Relaxed structures: P63/mmc Ti2AlC(0001) on F-43m BN(110)

7 cells of Ti2AlC(0001) on 6 of BN(110), with [1-100] along [1-10]; the film is strained by +1.4% and −3.4% in the plane and +0.7% along its normal. The learned potential PET-MAD placed the film on the substrate, for up to three pairs of terminations. DFT then relaxed up to 6 Å on each side of the interface, with the rest of the substrate held and the rest of the film rigid, and the same atoms of each slab alone.

The strained slab of P63/mmc Ti2AlC(0001) alone (14 Al, 14 C and 28 Ti atoms), relaxed in r2SCAN+rVV10:
56
Lattice="-5.1061 0 0 -2.5531 -10.8317 0 0 0 25.6" pbc="T T F"
Ti -6.358 -10.73 7.092
Ti -3.805 -9.183 7.092
Ti -6.358 -7.635 7.092
Ti -3.805 -6.087 7.092
Ti -1.252 -4.54 7.092
Ti -3.805 -2.993 7.092
Ti -1.252 -1.446 7.092
C -2.962 -10.729 8.227
C -5.516 -9.182 8.227
C -2.963 -7.634 8.227
C -5.516 -6.087 8.227
C -2.962 -4.54 8.227
C -5.516 -2.992 8.227
C -2.962 -1.445 8.227
Ti -4.673 -10.729 9.403
Ti -7.227 -9.182 9.403
Ti -4.673 -7.634 9.403
Ti -2.12 -6.087 9.403
Ti -4.673 -4.54 9.403
Ti -2.12 -2.992 9.403
Ti -4.673 -1.445 9.403
Al -6.421 -10.729 11.681
Al -3.868 -9.182 11.681
Al -6.421 -7.634 11.681
Al -3.868 -6.087 11.681
Al -1.315 -4.54 11.681
Al -3.868 -2.992 11.681
Al -1.315 -1.445 11.681
Ti -4.705 -10.728 13.939
Ti -7.258 -9.181 13.939
Ti -4.705 -7.634 13.939
Ti -2.152 -6.086 13.939
Ti -4.705 -4.539 13.939
Ti -2.152 -2.991 13.939
Ti -4.705 -1.444 13.939
C -2.995 -10.728 15.095
C -5.548 -9.181 15.095
C -2.995 -7.633 15.095
C -5.548 -6.086 15.095
C -2.995 -4.538 15.095
C -5.548 -2.991 15.095
C -2.995 -1.444 15.095
Ti -6.391 -10.728 16.262
Ti -3.838 -9.181 16.262
Ti -6.391 -7.634 16.262
Ti -3.838 -6.086 16.262
Ti -1.285 -4.539 16.262
Ti -3.838 -2.991 16.262
Ti -1.285 -1.444 16.262
Al -4.659 -10.723 18.506
Al -7.212 -9.176 18.506
Al -4.659 -7.629 18.506
Al -2.106 -6.081 18.506
Al -4.659 -4.534 18.506
Al -2.106 -2.987 18.506
Al -4.659 -1.439 18.506
